Relaxed structures from a DFT study of a free-standing 1.72 nm thick (110) film of PtAl (P213); 30 atomic layers, both faces Al-terminated and cut 0.65 Å above the next Al/Pt layer

They can include metastable forms, forms that only their symmetry keeps from distorting, and reference structures, such as a clean host or a free molecule. Many lattices were held, and may come from another functional.

A film (20 Al and 20 Pt atoms), relaxed in PBEsol:
40
Lattice="4.8774 0 0 0 6.8977 0 0 0 31.8" pbc="T T F"
Al 1.77 1.627 7.695
Al 0.691 5.79 8.24
Pt 4.192 1.034 8.263
Pt 3.11 5.265 8.855
Pt 0.732 3.45 9.13
Al 3.204 2.884 9.763
Pt 1.69 0.68 10.028
Al 4.11 6.888 10.559
Al 1.678 5.14 10.939
Al 0.738 2.398 11.596
Pt 4.131 4.511 11.618
Pt 3.184 1.747 12.244
Pt 0.752 0.002 12.693
Pt 1.7 4.117 13.313
Al 3.196 6.266 13.323
Al 4.127 3.455 13.969
Al 1.689 1.727 14.394
Pt 4.13 1.072 15.036
Al 0.759 5.821 15.049
Pt 3.19 5.177 15.699
Pt 0.752 3.445 16.101
Pt 1.692 0.652 16.764
Al 3.197 2.801 16.751
Al 4.127 6.895 17.406
Al 1.689 5.167 17.831
Al 0.757 2.356 18.477
Pt 4.139 4.505 18.487
Pt 3.191 1.723 19.107
Pt 0.746 6.875 19.556
Pt 1.692 4.111 20.182
Al 3.177 6.224 20.204
Al 4.117 3.482 20.861
Al 1.671 1.734 21.241
Pt 4.128 1.045 21.772
Al 0.766 5.738 22.037
Pt 3.17 5.172 22.67
Pt 0.671 3.357 22.945
Pt 1.754 0.69 23.537
Al 3.129 2.832 23.56
Al 4.209 0.097 24.105

A film (20 Al and 20 Pt atoms), relaxed in r2SCAN:
40
Lattice="4.8774 0 0 0 6.8977 0 0 0 31.8" pbc="T T F"
Al 1.759 1.646 7.681
Pt 4.18 1.045 8.226
Al 0.696 5.804 8.24
Pt 3.119 5.256 8.829
Pt 0.73 3.46 9.112
Al 3.202 2.881 9.749
Pt 1.684 0.672 10.004
Al 4.111 6.885 10.537
Al 1.684 5.136 10.924
Al 0.742 2.393 11.583
Pt 4.129 4.512 11.607
Pt 3.192 1.741 12.223
Pt 0.757 6.895 12.686
Pt 1.695 4.107 13.304
Al 3.199 6.262 13.316
Al 4.128 3.451 13.964
Al 1.688 1.725 14.388
Pt 4.124 1.077 15.033
Al 0.76 5.821 15.046
Pt 3.195 5.176 15.692
Pt 0.757 3.446 16.108
Pt 1.685 0.648 16.767
Al 3.198 2.801 16.754
Al 4.127 6.897 17.412
Al 1.689 5.171 17.836
Al 0.76 2.36 18.484
Pt 4.134 4.515 18.496
Pt 3.196 1.727 19.114
Pt 0.753 6.881 19.577
Pt 1.691 4.11 20.193
Al 3.18 6.229 20.217
Al 4.123 3.486 20.876
Al 1.672 1.737 21.263
Pt 4.123 1.052 21.796
Al 0.763 5.741 22.051
Pt 3.168 5.162 22.688
Pt 0.681 3.366 22.971
Pt 1.742 0.679 23.574
Al 3.135 2.818 23.56
Al 4.198 0.078 24.119
